Relaxed surfaces of HgNiO3 (R-3c)

Miller indices refer to the conventional cell with roughly a = 5.3 Å, c = 12.7 Å. A slab's termination, or an adsorbate's site, needn't be the most stable one. Unless it was free, the lattice is the bulk crystal's, which may come from another functional.

A (10-11) slab (6 Hg, 6 Ni and 18 O atoms, net moment 0.7 μB), relaxed in r2SCAN with the first 13 atoms held:
30
Lattice="5.2365 0 0 -2.5371 4.5808 0 0 0 26.7539" pbc="T T F"
O 2.74 3.282 11.024
O 4.243 1.121 11.4
Hg 0.122 3.014 11.4
O 1.625 0.853 11.776
Ni -2.456 4.533 12.482
O 1.237 3.632 13.189
Hg 2.74 1.471 13.565
O -1.381 3.364 13.565
O 0.122 1.203 13.941
Ni 0.162 2.99 14.647
O 2.74 0.196 15.354
O 1.706 2.616 15.73
Hg -2.415 4.509 15.73
Hg 2.155 1.399 7.065
O -0.828 3.982 7.094
O 1.583 3.397 7.33
Ni 0.077 3.007 8.314
O 3.738 2.12 8.839
Hg 2.703 4.44 8.99
O 1.054 1.743 9.363
O 0.341 4.327 9.635
Ni 2.693 1.472 10.319
O -0.863 2.258 16.199
Ni 2.755 1.494 16.83
O 1.383 0.352 17.513
O 3.683 0.223 17.901
O 2.736 2.74 18.255
Hg 0.087 2.929 18.267
Ni -2.501 4.541 18.617
O 0.128 1.318 19.621

A (01-12) slab (6 Hg, 6 Ni and 18 O atoms, net moment 4.9 μB), relaxed in r2SCAN with the first 14 atoms held:
30
Lattice="5.2365 0 0 0 5.317 0 0 0 25.3313" pbc="T T F"
O 3.855 1.098 10.8
O 1.237 1.56 10.8
Ni 0.162 0 11.124
Ni 2.78 2.658 11.124
O 4.324 3.757 11.448
O 1.706 4.219 11.448
Hg 2.821 0 12.99
O 0.203 0.462 12.99
O 2.821 2.197 12.99
Hg 0.203 2.658 12.99
O 1.318 3.757 14.531
O 3.936 4.219 14.531
Ni 0.243 0 14.855
Ni 2.862 2.658 14.855
O 1.367 1.001 6.792
O 0.96 3.482 7.207
Ni 0.2 5.193 7.483
Ni 2.314 2.262 7.573
O 3.837 1.064 7.715
O 2.865 3.042 9.12
Hg 5.18 2.519 9.218
O 0.305 4.847 9.334
Hg 2.674 5.249 9.326
O 1.724 1.082 15.268
O 4.298 1.436 15.686
Hg 0.512 2.636 16.648
Hg 3.032 5.174 16.635
O 2.485 3.208 17.028
O 0.321 0.059 18.633
O 0.286 5.269 19.837

A (0001) slab (6 Hg, 6 Ni and 18 O atoms), relaxed in r2SCAN with the first 10 atoms held:
30
Lattice="5.317 0 0 -2.6585 4.6046 0 0 0 25.8063" pbc="T T F"
Ni 0 3.07 11.312
O -0.462 1.535 12.373
Hg 2.658 1.535 12.373
O 1.56 3.437 12.373
O -1.098 4.237 12.373
Ni 0 0 13.433
O 3.757 0.368 14.494
O 1.098 1.167 14.494
Hg 0 3.07 14.494
O 3.12 3.07 14.494
Ni 0 0 7.731
O 1.69 0.445 7.886
O 4.087 1.241 7.886
O 2.199 2.919 7.886
Hg 0 3.07 8.237
Ni 2.658 1.535 9.102
O 1.087 1.905 10.137
O -1.553 2.711 10.137
O 0.465 4.594 10.137
Hg 0 0 10.445
Ni 2.658 1.535 15.548
O -1.02 1.822 16.554
O 1.591 2.81 16.554
O -0.571 4.577 16.554
Hg 0 0 17.297
Ni 0 3.07 17.596
O 0.463 1.67 18.669
O -1.443 3.368 18.669
O 0.98 4.171 18.669
Hg 2.658 1.535 18.8

A (12-32) slab (14 Hg, 14 Ni and 42 O atoms, net moment 4.2 μB), relaxed in r2SCAN with the first 24 atoms held:
70
Lattice="7.4626 0 0 -3.5605 8.2906 0 0 0 25.8912" pbc="T T F"
O 7.105 0.602 11.121
Ni 0.057 5.037 11.267
Ni 3.788 5.037 11.267
O 4.032 1.181 11.413
O -1.809 5.185 11.704
O 0.414 6.844 11.815
Hg 1.866 2.557 12.106
Hg 5.597 2.557 12.106
O 3.488 6.562 12.398
O -1.752 8.221 12.508
O 3.431 3.934 12.8
Ni 3.674 0.078 12.946
Ni 7.406 0.078 12.946
O 0.357 4.513 13.091
O 5.54 0.226 13.383
O 0.3 1.885 13.493
Hg -1.809 5.889 13.785
Hg 1.923 5.889 13.785
O 3.374 1.603 14.076
O 5.597 3.262 14.187
O -0.243 7.266 14.479
Ni 0 3.41 14.624
Ni 3.731 3.41 14.624
O -3.317 7.844 14.77
Hg 1.806 0.969 7.423
O 4.113 5.074 7.407
O -1.651 6.986 7.505
O 3.311 2.354 7.897
O 1.802 6.283 7.945
Hg -1.691 3.946 8.072
Ni 4.007 6.735 8.063
O 0.265 2.965 8.213
Ni 0.058 6.684 8.2
O -0.086 0.274 8.288
Hg 2.205 4.194 8.254
O 5.586 1.936 9.23
O 0.28 8.244 9.15
O -0.441 5.525 9.498
Ni -0.037 1.799 9.646
Ni 3.701 1.757 9.646
O 4 6.302 9.872
O 1.837 1.548 10.032
O 3.985 3.596 10.063
Hg 2.036 7.464 10.414
Hg -1.685 7.494 10.462
O 1.905 4.97 10.727
O -0.117 3.186 10.896
O 3.905 5.261 14.996
O 1.883 3.477 15.164
Hg 5.473 0.952 15.429
Hg 1.753 0.983 15.477
O -0.197 4.851 15.828
O 1.951 6.899 15.859
O -0.211 2.145 16.019
Ni 3.825 6.648 16.245
Ni 0.087 6.69 16.245
O 4.23 2.922 16.393
O 3.508 0.203 16.741
O -1.797 6.51 16.662
Hg 1.583 4.253 17.638
O 3.874 8.172 17.603
Ni 3.731 1.763 17.691
O 3.523 5.482 17.679
Ni -0.219 1.712 17.829
Hg 5.479 4.501 17.819
O 1.987 2.163 17.946
O 0.477 6.093 17.994
O 5.439 1.46 18.386
O -0.325 3.373 18.484
Hg 1.982 7.477 18.468
